Relaxed crystal structures

PbSnPoTe (R3m), relaxed in r2SCAN+rVV10:
{"group": "R3m", "cell": {"a": 4.573, "c": 22.667}, "sites": [["Sn", "3a", 0, 0, 0], ["Pb", "3a", 0, 0, 0.4952], ["Te", "3a", 0, 0, 0.7518], ["Po", "3a", 0, 0, 0.2567]]}

Pb2PoTe (I41/amd), relaxed in r2SCAN+rVV10:
{"group": "I4_1/amd", "origin": 1, "cell": {"a": 6.556, "c": 13.107}, "sites": [["Te", "4a", 0, 0, 0], ["Po", "4b", 0, 0, 0.5], ["Pb", "8e", 0, 0, 0.2464]]}

Pb2PoTe (Fd-3m), relaxed in r2SCAN+rVV10:
{"group": "Fd-3m", "origin": 2, "cell": {"a": 13.108}, "sites": [["Te", "16c", 0, 0, 0], ["Po", "16d", 0.5, 0.5, 0.5], ["Pb", "32e", 0.248, 0.248, 0.248]]}
